Relaxed structures: amorphous Si51B34Ge15 oxide

A learned potential made each cell by melting and quenching, and DFT then relaxed it at 0 K.

A cell of the glass, with its volume free (B12Ge5O64Si18), relaxed in r2SCAN+rVV10:
99
Lattice="11.2552 0 0 0 11.2552 0 0 0 11.2552" pbc="T T T"
O 10.362 6.384 0.098
O 1.429 6.564 0.281
O 3.158 8.594 0.261
O 6.903 1.762 0.41
O 5.4 3.869 0.844
Si 7.795 9.557 0.874
Ge 3.783 4.514 0.985
O 3.922 6.246 0.978
Si 2.665 7.269 1.047
O 8.752 4.576 1.1
O 8.507 11.014 1.099
O 8.834 8.341 1.185
B 10.781 2.02 1.292
Ge 1.41 0.174 1.504
Si 7.917 1.188 1.525
O 9.164 2.297 1.667
O 2.508 1.531 1.776
O 0.169 3.215 1.799
O 11.108 0.824 1.974
O 6.599 9.403 1.972
B 8.977 3.671 2.065
O 2.909 4.211 2.453
O 2.156 7.636 2.535
Ge 1.741 2.917 2.559
Si 9.488 7.97 2.649
O 10.934 8.677 2.629
O 1.863 10.193 2.604
O 7.259 1.132 2.979
O 9.708 6.435 3.123
Si 1.209 8.821 3.13
O 8.941 3.943 3.377
Si 6.839 8.987 3.531
O 8.395 8.541 3.708
O 5.777 7.837 3.911
Si 9.634 5.204 4.162
O 1.627 2.761 4.287
Si 7.006 0.59 4.481
O 6.678 10.272 4.482
O 11.124 4.732 4.59
O 1.182 8.846 4.732
O 4.773 5.584 4.873
O 5.644 1.29 4.993
Si 4.937 7.182 5.129
Si 0.464 3.352 5.235
O 10.563 2.225 5.279
O 3.487 7.855 5.288
O 8.267 0.91 5.448
O 6.719 3.619 5.548
O 8.769 5.476 5.513
O 4.194 3.384 5.699
B 4.043 4.748 5.67
Si 2.229 8.633 5.931
Si 5.559 2.572 5.964
Si 9.434 1.663 6.287
Ge 7.942 4.325 6.544
O 3.136 5.282 6.544
O 5.814 7.383 6.495
O 2.709 10.054 6.578
O 1.05 3.677 6.706
O 5.019 9.585 6.783
O 1.409 7.804 7.049
B 3.95 10.41 7.008
O 8.874 2.961 7.098
B 5.761 8.523 7.236
O 10.144 0.62 7.319
O 5.829 2.005 7.477
O 4.162 0.356 7.621
Si 2.202 4.414 7.565
O 7.254 5.069 7.945
B 5.42 0.804 8.006
B 10.935 0.967 8.385
O 3.068 3.325 8.388
O 6.443 8.633 8.406
O 1.642 5.504 8.624
Ge 1.674 7.25 8.659
O 6.249 0.059 8.814
O 10.852 2.269 8.832
O 0.504 0.065 8.988
O 3.193 7.995 9.169
B 7.428 4.786 9.273
Si 6.133 9.822 9.476
O 0.315 7.599 9.704
Si 3.193 2.674 9.86
O 6.843 3.694 9.855
B 1.345 0.378 10.034
O 2.207 1.429 9.967
O 8.207 5.626 10.019
O 4.624 9.656 10.038
B 10.643 2.734 10.094
O 4.723 2.187 10.165
O 10.269 4.035 10.225
B 3.64 8.736 10.249
O 7.209 9.581 10.643
Si 5.979 2.878 10.94
O 2.82 3.836 10.94
B 0.28 6.86 10.861
Si 9.407 5.155 10.989
O 10.793 1.868 11.132
O 1.374 10.8 11.125

A cell of the glass, with its volume free (B12Ge5O64Si18), relaxed in r2SCAN+rVV10:
99
Lattice="11.5972 0 0 0 11.5972 0 0 0 11.5972" pbc="T T T"
O 7.719 0.348 0.05
Si 0.418 1.66 0.148
O 7.416 6.788 0.118
O 1.342 6.076 0.212
B 8.62 6.323 0.32
O 7.509 9.368 0.338
O 9.758 5.905 0.471
O 4.007 1.006 0.903
O 0.275 8.54 1.062
Si 7.382 10.78 1.13
O 3.058 8.058 1.156
Ge 1.516 7.303 1.412
O 0.044 1.409 1.702
O 5.885 10.956 1.697
Si 4.69 0.318 2.19
O 8.368 10.795 2.409
O 1.627 6.376 2.889
O 9.734 7.714 2.884
B 0.254 1.045 3.007
O 8.071 6.104 3.032
O 5.145 1.563 3.073
O 6.315 3.865 3.142
O 3.689 11.019 3.094
O 1.51 0.749 3.467
B 8.816 7.074 3.643
B 10.556 8.614 3.552
B 8.759 10.193 3.558
O 10.108 9.887 3.717
O 10.79 1.008 3.883
Si 5.541 2.745 4.044
Ge 7.47 4.824 4.017
O 0.094 8.214 4.155
Si 2.633 11.476 4.235
Ge 1.138 6.839 4.486
O 8.761 3.749 4.566
O 7.9 9.843 4.588
O 4.309 3.455 4.819
O 8.651 7.39 4.977
O 1.996 10.192 4.95
O 6.523 2.09 5.175
O 3.38 0.736 5.373
O 6.659 5.408 5.45
O 2.372 7.625 5.437
Si 10.679 1.034 5.502
O 0.486 5.549 5.474
Ge 8.078 2.634 5.759
Si 8.269 8.759 5.784
O 9.126 1.283 5.955
O 0.019 2.273 5.975
Si 1.961 9.056 6.087
O 2.592 4.775 6.277
O 11.13 11.301 6.285
Si 3.858 3.773 6.352
B 1.228 4.784 6.356
B 3.809 1.129 6.602
O 9.498 9.261 6.68
O 7.072 8.462 6.829
O 0.505 8.942 6.77
Si 6.621 4.843 6.979
O 3.45 2.372 7.061
Si 10.888 9.937 7.119
B 0.001 2.848 7.222
O 7.672 3.599 7.172
O 5.075 4.408 7.216
O 4.631 0.337 7.346
O 0.584 4.068 7.34
O 2.993 9.417 7.272
O 7.084 6.029 7.972
O 4.953 7.46 8.043
Si 6.577 7.563 8.094
O 11.004 2.165 8.248
Ge 3.877 8.713 8.566
O 10.922 10.149 8.722
Si 4.99 11.586 8.879
O 4.937 9.987 9.092
O 6.5 0.348 9.271
O 8.654 1.607 9.422
O 7.102 8.155 9.518
Si 10.15 2.124 9.628
O 8.815 10.607 9.67
B 10.09 10.116 9.808
O 3.914 0.699 9.86
Si 7.917 0.305 10.024
O 0.142 5.242 10.028
O 3.006 8.216 10.006
O 10.131 3.607 10.241
O 11.587 7.565 10.463
B 11.375 4.065 10.611
O 10.848 1.132 10.726
B 0.491 6.314 10.769
O 10.514 9.601 11.012
Si 6.792 8.191 11.109
Si 3.233 0.309 11.275
O 1.717 0.811 11.314
O 0.588 3.26 11.402
O 5.223 8.272 11.407
B 11.338 8.564 11.369
Si 3.67 8.731 11.427
O 3.376 10.313 11.513

A cell of the glass, with its volume free (B12Ge5O64Si18), relaxed in r2SCAN+rVV10:
99
Lattice="11.2037 0 0 0 11.2037 0 0 0 11.2037" pbc="T T T"
Si 4.437 3.77 0.102
O 7.443 5.363 0.058
Ge 3.388 6.67 0.097
O 8.458 2.87 0.251
O 5.921 3.24 0.451
B 7.168 6.582 0.633
Si 7.354 3.904 0.792
O 2.194 8.437 0.825
O 7.013 11.031 0.831
O 10.878 1.294 1.148
O 5.231 9.477 1.152
O 9.396 8.966 1.303
O 3.541 3.624 1.445
B 1.372 9.009 1.53
B 5.844 10.66 1.468
O 3.728 6.633 1.83
O 7.324 6.757 1.989
O 5.218 0.318 2.316
O 0.534 9.576 2.339
O 2.007 1.504 2.373
O 7.564 4.154 2.381
O 1.58 5.687 2.39
Si 0.409 1.789 2.506
O 0.098 3.384 2.675
B 2.803 6.226 2.731
Si 10.157 9.171 2.701
Ge 3.147 2.722 2.882
Si 7.342 5.586 3.124
Si 0.949 4.56 3.406
O 10.275 7.723 3.383
B 5.344 1.037 3.453
O 9.499 10.33 3.617
O 11.068 0.876 3.693
O 4.537 2.125 3.71
O 5.894 5.522 3.819
B 9.844 0.406 4.042
O 2.262 3.763 4.002
O 3.091 6.322 4.074
O 8.539 5.869 4.166
O 6.253 0.72 4.413
O 11.145 5.367 4.376
Si 10 6.512 4.425
O 9.028 1.232 4.753
Ge 4.678 6.328 4.755
O 5.09 7.976 5.186
B 6.104 1.088 5.734
O 10.001 7.182 5.877
Si 8.676 1.874 6.196
O 1.147 1.717 6.34
O 4.714 5.481 6.292
O 4.928 0.804 6.372
O 7.081 1.712 6.416
O 1.201 8.849 6.44
O 8.949 3.464 6.532
O 9.751 9.885 6.576
Si 5.059 8.223 6.809
Ge 10.742 8.441 6.788
B 4.527 10.784 6.767
O 3.18 10.562 6.885
B 5.843 5.784 7.044
O 5.464 9.784 6.993
B 2.064 1.929 7.117
O 6.739 4.797 7.229
O 9.427 0.948 7.286
O 3.546 8.039 7.398
Si 2.438 9.219 7.433
B 10.039 10.954 7.409
O 6.034 7.092 7.48
Si 8.214 4.369 7.704
O 3.004 2.138 8.01
O 8.942 5.741 8.183
O 10.802 7.686 8.35
O 10.956 10.741 8.382
O 2.214 4.173 8.897
B 3.05 3.093 9.015
O 8.019 3.377 8.952
O 1.962 9.522 8.952
Si 10.043 6.473 9.116
O 11.018 5.243 9.492
Si 0.754 10.385 9.576
O 10.105 1.919 9.71
O 7.59 0.953 9.75
O 6.039 9.871 9.92
Si 8.541 2.249 9.953
O 3.876 2.861 10.064
Si 1.229 4.748 10.066
O 1.301 0.583 10.215
O 8.626 9.822 10.176
O 4.198 7.947 10.423
O 9.545 7.293 10.453
Si 7.32 10.738 10.451
O 11.153 9.496 10.673
Ge 0.238 1.855 10.805
O 4.452 5.307 10.832
O 1.842 6.062 10.772
Si 5.522 8.696 10.941
Si 9.675 8.854 10.916
O 0.979 3.428 11.009
O 6.727 7.622 11.082

A cell of the glass, with its volume free (B12Ge5O64Si18), relaxed in r2SCAN+rVV10:
99
Lattice="11.1153 0 0 0 11.1153 0 0 0 11.1153" pbc="T T T"
O 3.029 10.283 0.163
O 0.964 5.675 0.314
O 6.548 6.509 0.286
O 6.525 9.145 0.441
O 4.826 3.417 0.679
B 0.203 6.758 0.803
O 9.904 0.013 1.003
Si 3.57 4.395 0.975
O 2.23 3.509 1.226
O 10.255 4.036 1.457
B 7.453 9.145 1.485
B 3.148 10.214 1.514
O 8.371 5.333 1.685
Si 7.246 6.451 1.761
O 7.876 7.942 2.007
O 7.943 10.304 2.027
Ge 0.747 3.766 2.126
O 0.096 7.015 2.118
O 2.544 9.137 2.14
B 9.089 11.055 2.095
O 3.773 0.08 2.236
B 9.268 4.511 2.281
O 3.871 5.306 2.272
B 4.731 6.317 2.582
O 4.304 7.627 2.624
B 2.973 7.98 2.7
O 6.056 6.069 2.787
O 0.536 2.272 2.935
B 1.065 6.398 2.936
O 9.465 0.642 3.205
O 0.99 5.083 3.276
O 2.133 7.12 3.34
O 9.186 4.159 3.62
Si 4.103 0.189 3.825
Si 10.869 1.196 3.828
O 0.903 0.056 3.885
O 5.59 10.702 4.068
O 4.014 1.721 4.386
O 8.23 6.171 4.367
B 1.675 10.21 4.436
O 3.026 10.359 4.612
B 8.65 4.887 4.658
O 7.337 8.742 4.668
O 1.083 9.05 4.873
Si 6.577 10.09 5.186
O 10.545 1.864 5.293
Si 8.231 7.52 5.26
O 9.824 7.843 5.436
O 9.977 10.39 5.502
O 7.738 0.043 5.599
Si 10.866 9.043 5.753
O 1.917 2.052 5.895
Si 3.521 2.159 5.887
O 8.584 4.363 5.919
B 8.852 10.675 6.23
O 3.818 3.688 6.376
Si 0.435 2.283 6.475
O 5.704 9.809 6.543
O 7.531 7.207 6.672
O 4.202 1.122 6.913
O 0.186 3.822 7.008
O 6.309 4.197 7.152
O 0.25 9.074 7.299
Si 7.904 4.164 7.378
O 8.786 10.311 7.559
Ge 5.22 11.044 7.665
O 0.307 1.348 7.818
Ge 4.7 4.251 7.776
O 8.361 2.74 8.027
O 6.567 0.806 8.311
B 0.557 4.238 8.261
O 4.283 5.867 8.316
Ge 8.023 7.017 8.315
Ge 10.055 9.403 8.405
O 8.277 5.303 8.495
O 0.188 5.47 8.734
O 9.512 7.787 8.719
O 4.271 10.314 8.93
Si 7.608 1.752 9.089
O 4.444 3.191 9.132
O 1.308 3.408 9.074
Si 1.042 1.8 9.216
O 6.832 7.91 9.196
O 2.142 7.054 9.399
O 2.384 0.976 9.456
Si 3.645 6.501 9.684
O 10.617 10.224 9.798
O 8.658 0.874 9.927
Si 0.768 6.393 9.924
Si 3.585 0.108 10.094
O 6.8 2.664 10.173
O 4.515 7.726 10.297
O 0.031 1.584 10.455
Si 5.208 2.615 10.451
Si 10.044 0.407 10.584
Si 6.094 7.86 10.623
O 4.721 1.095 10.663
O 3.511 5.348 10.79
O 10.924 7.462 10.79
